Computed properties of LiAuPbN2 (P-4m2)

LiAuPbN2 was modelled from LiAgPbN2 (P-4m2; itself a randomly generated crystal) by replacing Ag by Au.

How was it computed?
VASP relaxed the cell in PBEsol, with PBE PAW potentials (Li_sv, N, Au, Pb_d), a 520 eV cutoff, Gaussian smearing of 0.1 eV. A copy was also relaxed with the machine-learned potential PET-OMat-S, r2SCAN (VASP) and PBE (GPAW).

Computing times, on virtual CPUs of a shared server
Method | k-points | One run
PBEsol (VASP) | 11×11×8 | not given
PBE (GPAW) | 11×11×8 | 3.3 min on 2 CPUs
r2SCAN (VASP) | 11×11×8 | not given
HSE06 (VASP) | 6×6×5 | not given
PET-OMat-S | n/a | under 1 s on 1 CPU
One run is the wall time to compute the 5-atom cell from scratch, at fixed geometry with those k-points, plus any analysis of its bands, orbitals and charges, which differs between methods.

A machine-learned potential finds that this structure, once disturbed, distorts and gains at least 255 meV per atom. The density of states is a broadened average over interpolated bands, and can be 20% or more from the value at the Fermi level itself.

Where are the atoms?
The crystal is tetragonal, P-4m2 (No. 115), with a = 3.889 Å, c = 4.898 Å. Its sites are Li 1d (0, 0, 1/2); N 2g (1/2, 0, 0.262); Au 1a (0, 0, 0); Pb 1c (1/2, 1/2, 1/2).

What does the calculation predict?
Property | Method and value
Formation energy (eV/atom) | PBEsol gives 0.690, PET-OMat-S gives 0.705, r2SCAN gives 0.700, PBE gives 0.772
Volume per atom (Å³) | PBEsol gives 14.81, PET-OMat-S gives 15.60, r2SCAN gives 15.15, PBE gives 15.66
Density of states at E_F (states/eV per atom) | PBEsol gives 0.30, r2SCAN gives 0.19, PBE gives 0.27
Highest phonon at Γ (cm⁻¹) | PBEsol gives 463, PET-OMat-S gives 412

It has no band gap in PBEsol, and the states at the Fermi level are mainly N p and Au d.

What is known of its stability?
At 0 K, PBEsol finds it unstable, with imaginary vibration at the zone centre (down to 92i cm⁻¹). In PBEsol it is unstable against its elements.